Relaxed crystal structures

Zr6Pd16Ge7 (Fm-3m), relaxed in r2SCAN:
{"group": "Fm-3m", "cell": {"a": 12.337}, "sites": [["Zr", "24e", 0.2048, 0, 0], ["Pd", "32f", 0.1628, 0.1628, 0.1628], ["Pd", "32f", 0.3836, 0.3836, 0.3836], ["Ge", "4b", 0.5, 0.5, 0.5], ["Ge", "24d", 0, 0.25, 0.25]]}

Zr6Pd16Ga7 (Fm-3m), relaxed in r2SCAN:
{"group": "Fm-3m", "cell": {"a": 12.336}, "sites": [["Zr", "24e", 0.205, 0, 0], ["Pd", "32f", 0.1617, 0.1617, 0.1617], ["Pd", "32f", 0.3824, 0.3824, 0.3824], ["Ga", "4b", 0.5, 0.5, 0.5], ["Ga", "24d", 0, 0.25, 0.25]]}

Hf6Pd16Ga7 (Fm-3m), relaxed in r2SCAN:
{"group": "Fm-3m", "cell": {"a": 12.284}, "sites": [["Hf", "24e", 0.2023, 0, 0], ["Pd", "32f", 0.1607, 0.1607, 0.1607], ["Pd", "32f", 0.3825, 0.3825, 0.3825], ["Ga", "4b", 0.5, 0.5, 0.5], ["Ga", "24d", 0, 0.25, 0.25]]}

Zr6Pd16Al7 (Fm-3m), relaxed in r2SCAN:
{"group": "Fm-3m", "cell": {"a": 12.32}, "sites": [["Zr", "24e", 0.2034, 0, 0], ["Pd", "32f", 0.1623, 0.1623, 0.1623], ["Pd", "32f", 0.3824, 0.3824, 0.3824], ["Al", "4b", 0.5, 0.5, 0.5], ["Al", "24d", 0, 0.25, 0.25]]}

Zr6Pd16Al7 (Fm-3m), relaxed in LDA:
{"group": "Fm-3m", "cell": {"a": 12.14}, "sites": [["Zr", "24e", 0.2032, 0, 0], ["Pd", "32f", 0.1624, 0.1624, 0.1624], ["Pd", "32f", 0.3823, 0.3823, 0.3823], ["Al", "4b", 0.5, 0.5, 0.5], ["Al", "24d", 0, 0.25, 0.25]]}

Ti6Pd16Al7 (Fm-3m), relaxed in LDA:
{"group": "Fm-3m", "cell": {"a": 11.915}, "sites": [["Ti", "24e", 0.1981, 0, 0], ["Pd", "32f", 0.1579, 0.1579, 0.1579], ["Pd", "32f", 0.382, 0.382, 0.382], ["Al", "4b", 0.5, 0.5, 0.5], ["Al", "24d", 0, 0.25, 0.25]]}

Ti6Pd16Be7 (Fm-3m), relaxed in LDA:
{"group": "Fm-3m", "cell": {"a": 11.456}, "sites": [["Ti", "24e", 0.1999, 0, 0], ["Pd", "32f", 0.1587, 0.1587, 0.1587], ["Pd", "32f", 0.3829, 0.3829, 0.3829], ["Be", "4b", 0.5, 0.5, 0.5], ["Be", "24d", 0, 0.25, 0.25]]}

Zr3Ti3Pd16Al7 (P4/mmm), relaxed in r2SCAN:
{"group": "P4/mmm", "cell": {"a": 8.634, "c": 12.195}, "sites": [["Ti", "2g", 0, 0, 0.1955], ["Ti", "4j", 0.1966, 0.1966, 0], ["Zr", "2h", 0.5, 0.5, 0.2943], ["Zr", "4k", 0.2959, 0.2959, 0.5], ["Pd", "8s", 0.3143, 0, 0.1553], ["Pd", "8t", 0.1738, 0.5, 0.3352], ["Pd", "8s", 0.2333, 0, 0.3797], ["Pd", "8t", 0.2628, 0.5, 0.1155], ["Al", "1b", 0, 0, 0.5], ["Al", "1c", 0.5, 0.5, 0], ["Al", "2f", 0, 0.5, 0], ["Al", "2e", 0, 0.5, 0.5], ["Al", "8r", 0.2484, 0.2484, 0.2459]]}

Ta6Pd16Al7 (Fm-3m), relaxed in LDA:
{"group": "Fm-3m", "cell": {"a": 11.942}, "sites": [["Ta", "24e", 0.1984, 0, 0], ["Pd", "32f", 0.1599, 0.1599, 0.1599], ["Pd", "32f", 0.3829, 0.3829, 0.3829], ["Al", "4b", 0.5, 0.5, 0.5], ["Al", "24d", 0, 0.25, 0.25]]}

Zr4Ta2Pd16Ga7 (P4/mmm), relaxed in r2SCAN:
{"group": "P4/mmm", "cell": {"a": 8.68, "c": 12.244}, "sites": [["Zr", "2g", 0, 0, 0.1933], ["Ta", "4j", 0.2035, 0.2035, 0], ["Zr", "2h", 0.5, 0.5, 0.2943], ["Zr", "4k", 0.2947, 0.2947, 0.5], ["Pd", "8s", 0.3176, 0, 0.1562], ["Pd", "8t", 0.1745, 0.5, 0.3361], ["Pd", "8s", 0.2343, 0, 0.3806], ["Pd", "8t", 0.2641, 0.5, 0.1143], ["Ga", "1b", 0, 0, 0.5], ["Ga", "1c", 0.5, 0.5, 0], ["Ga", "2f", 0, 0.5, 0], ["Ga", "2e", 0, 0.5, 0.5], ["Ga", "8r", 0.2512, 0.2512, 0.2475]]}

Zr9Ta3Pd32Al14 (R3m), relaxed in r2SCAN:
{"group": "R3m", "cell": {"a": 8.668, "c": 42.497}, "sites": [["Ta", "9b", 0.8688, 0.1312, 0.0333], ["Zr", "9b", 0.1358, 0.8642, 0.9667], ["Zr", "9b", 0.8647, 0.1353, 0.5335], ["Zr", "9b", 0.1358, 0.8642, 0.4652], ["Pd", "3a", 0, 0, 0.0789], ["Pd", "3a", 0, 0, 0.9194], ["Pd", "9b", 0.2131, 0.7869, 0.0267], ["Pd", "9b", 0.7855, 0.2145, 0.9739], ["Pd", "3a", 0, 0, 0.5819], ["Pd", "3a", 0, 0, 0.4174], ["Pd", "9b", 0.2167, 0.7833, 0.5269], ["Pd", "9b", 0.7829, 0.2171, 0.472], ["Pd", "3a", 0, 0, 0.3094], ["Pd", "3a", 0, 0, 0.1909], ["Pd", "3a", 0, 0, 0.8083], ["Pd", "3a", 0, 0, 0.6918], ["Pd", "9b", 0.1568, 0.8432, 0.2701], ["Pd", "9b", 0.8434, 0.1566, 0.2304], ["Pd", "9b", 0.1575, 0.8425, 0.7678], ["Pd", "9b", 0.8449, 0.1551, 0.7294], ["Al", "3a", 0, 0, 0.2502], ["Al", "3a", 0, 0, 0.7501], ["Al", "9b", 0.502, 0.498, 0.001], ["Al", "9b", 0.5001, 0.4999, 0.4993], ["Al", "9b", 0.1662, 0.8338, 0.0824], ["Al", "9b", 0.8332, 0.1668, 0.9168]]}

Nb6Pd16Al7 (Fm-3m), relaxed in LDA:
{"group": "Fm-3m", "cell": {"a": 11.963}, "sites": [["Nb", "24e", 0.1995, 0, 0], ["Pd", "32f", 0.1609, 0.1609, 0.1609], ["Pd", "32f", 0.3828, 0.3828, 0.3828], ["Al", "4b", 0.5, 0.5, 0.5], ["Al", "24d", 0, 0.25, 0.25]]}

Zr8TiTa3Pd32Al14 (Cmm2), relaxed in r2SCAN:
{"group": "Cmm2", "cell": {"a": 12.26, "b": 12.211, "c": 12.258}, "sites": [["Ti", "2a", 0, 0, 0.2041], ["Ta", "2a", 0, 0, 0.8008], ["Ta", "4d", 0.2035, 0, -0.0013], ["Zr", "4e", 0, 0.1933, -0.0005], ["Zr", "2b", 0, 0.5, 0.295], ["Zr", "2b", 0, 0.5, 0.7053], ["Zr", "4d", 0.2961, 0, 0.4999], ["Zr", "4e", 0, 0.2967, 0.5], ["Pd", "8f", 0.1598, 0.1576, 0.1587], ["Pd", "8f", 0.1607, 0.159, 0.84], ["Pd", "8f", 0.1629, 0.3367, 0.3356], ["Pd", "8f", 0.1631, 0.3365, 0.6638], ["Pd", "8f", 0.1169, 0.1168, 0.3806], ["Pd", "8f", 0.116, 0.116, 0.6193], ["Pd", "8f", 0.1187, 0.3826, 0.1156], ["Pd", "8f", 0.1188, 0.3828, 0.8844], ["Al", "2a", 0, 0, 0.4988], ["Al", "2b", 0, 0.5, 0.0001], ["Al", "4c", 0.25, 0.25, 0.0003], ["Al", "4c", 0.25, 0.25, 0.4998], ["Al", "4d", 0.2491, 0, 0.2483], ["Al", "4d", 0.2494, 0, 0.7511], ["Al", "4e", 0, 0.2483, 0.2482], ["Al", "4e", 0, 0.2488, 0.7513]]}

Zr9Ta3Pd32Al14 (P4mm), relaxed in r2SCAN:
{"group": "P4mm", "cell": {"a": 8.649, "c": 12.319}, "sites": [["Ta", "1a", 0, 0, 0.2069], ["Ta", "1a", 0, 0, 0.7946], ["Zr", "4d", 0.1996, 0.1996, 0.0002], ["Ta", "1b", 0.5, 0.5, 0.2967], ["Zr", "1b", 0.5, 0.5, 0.7065], ["Zr", "4d", 0.2982, 0.2982, 0.4986], ["Pd", "4e", 0.3217, 0, 0.162], ["Pd", "4e", 0.3211, 0, 0.8381], ["Pd", "4f", 0.1775, 0.5, 0.3374], ["Pd", "4f", 0.175, 0.5, 0.6626], ["Pd", "4e", 0.2331, 0, 0.3809], ["Pd", "4e", 0.2327, 0, 0.6182], ["Pd", "4f", 0.2672, 0.5, 0.1189], ["Pd", "4f", 0.2636, 0.5, 0.8831], ["Al", "1a", 0, 0, 0.4995], ["Al", "1b", 0.5, 0.5, -0.0012], ["Al", "2c", 0.5, 0, 0.0006], ["Al", "2c", 0.5, 0, 0.4996], ["Al", "4d", 0.2504, 0.2504, 0.2495], ["Al", "4d", 0.2484, 0.2484, 0.7493]]}

Zr9Ta3Pd32Al14 (Cmm2), relaxed in r2SCAN:
{"group": "Cmm2", "cell": {"a": 12.284, "b": 12.239, "c": 12.262}, "sites": [["Zr", "2a", 0, 0, 0.202], ["Ta", "2a", 0, 0, 0.802], ["Ta", "4d", 0.2042, 0, 0.9987], ["Zr", "4e", 0, 0.1968, 0.9989], ["Zr", "2b", 0, 0.5, 0.2962], ["Zr", "2b", 0, 0.5, 0.7054], ["Zr", "4d", 0.296, 0, 0.5003], ["Zr", "4e", 0, 0.2967, 0.5004], ["Pd", "8f", 0.1618, 0.1602, 0.1595], ["Pd", "8f", 0.1604, 0.1588, 0.8403], ["Pd", "8f", 0.1628, 0.337, 0.3363], ["Pd", "8f", 0.1631, 0.3366, 0.664], ["Pd", "8f", 0.1176, 0.1177, 0.382], ["Pd", "8f", 0.1159, 0.1159, 0.6199], ["Pd", "8f", 0.1185, 0.3832, 0.1154], ["Pd", "8f", 0.119, 0.3829, 0.8841], ["Al", "2a", 0, 0, 0.4988], ["Al", "2b", 0, 0.5, -0.0007], ["Al", "4c", 0.25, 0.25, -0.0006], ["Al", "4c", 0.25, 0.25, 0.5006], ["Al", "4d", 0.2507, 0, 0.248], ["Al", "4d", 0.249, 0, 0.751], ["Al", "4e", 0, 0.2507, 0.2482], ["Al", "4e", 0, 0.2488, 0.7511]]}
